Relaxed surfaces of HfO2 (P21/c)

Miller indices refer to the conventional cell with roughly a = 5.1 Å, b = 5.2 Å, c = 5.3 Å, beta = 99.3°. A slab's termination, or an adsorbate's site, needn't be the most stable one. Unless it was free, the lattice is the bulk crystal's, which may come from another functional.

A (11-1) slab with OH added as an adsorbate (HHf12O25, net moment 1 μB), relaxed in r2SCAN with the first 18 atoms held:
38
Lattice="6.7299 0 0 3.2244 6.5272 0 0 0 23.774" pbc="T T F"
O 5.028 5.767 6.244
O 4.779 0.083 6.698
O 3.299 3.419 6.798
O 6.931 1.228 7.215
Hf 3.286 5.651 7.152
Hf 4.937 2.024 7.406
O 6.324 3.609 7.353
Hf 1.514 2.734 7.691
Hf 6.39 5.663 7.662
O 2.974 1.29 8.192
O 8.398 4.709 8.397
O 4.486 5.504 8.733
O 5.16 1.792 9.381
O 1.237 2.458 9.748
O 6.659 5.91 9.979
Hf 3.22 1.543 10.282
O 3.399 3.575 10.47
Hf 8.179 4.542 10.523
Hf 4.701 5.153 10.728
O 9.489 6.089 10.775
Hf 6.487 1.565 11.008
O 6.228 3.756 11.296
O 1.706 0.663 11.553
O 4.513 1.378 11.864
O 8.41 4.127 12.56
O 4.462 4.92 12.821
O 6.714 1.859 13.104
Hf 6.43 3.996 13.427
Hf 1.35 0.342 13.765
Hf 4.637 1.112 13.806
O 6.548 6.021 13.822
O 2.616 1.936 14.231
Hf 3.012 4.11 14.168
O 9.265 6.227 14.174
O 4.89 3.039 14.491
O 7.824 3.967 15.108
O 4.353 5.501 15.439
H 5.126 5.113 15.862

A (11-1) slab with OH added as an adsorbate (HHf12O25, net moment 1 μB), relaxed in r2SCAN with the first 18 atoms held:
38
Lattice="6.7299 0 0 3.2244 6.5272 0 0 0 23.774" pbc="T T F"
O 5.028 5.767 6.244
O 4.779 0.083 6.698
O 3.299 3.419 6.798
O 6.931 1.228 7.215
Hf 3.286 5.651 7.152
Hf 4.937 2.024 7.406
O 6.324 3.609 7.353
Hf 1.514 2.734 7.691
Hf 6.39 5.663 7.662
O 2.974 1.29 8.192
O 8.398 4.709 8.397
O 4.486 5.504 8.733
O 5.16 1.792 9.381
O 1.237 2.458 9.748
O 6.659 5.91 9.979
Hf 3.22 1.543 10.282
O 3.399 3.575 10.47
Hf 8.179 4.542 10.523
Hf 4.706 5.167 10.733
O 9.48 6.074 10.807
Hf 6.492 1.56 11.013
O 6.205 3.749 11.324
O 1.697 0.663 11.493
O 4.533 1.371 11.873
O 8.389 4.042 12.521
O 4.453 4.939 12.884
O 6.701 1.8 13.15
Hf 6.385 3.981 13.459
O 6.604 5.993 13.692
Hf 1.389 0.339 13.84
Hf 4.687 1.066 13.82
Hf 2.94 3.999 14.035
O 2.688 1.929 14.082
O 9.313 6.12 14.342
O 4.868 3.047 14.51
O 7.831 3.905 15.09
O 4.864 6.278 15.721
H 4.143 6.272 16.352
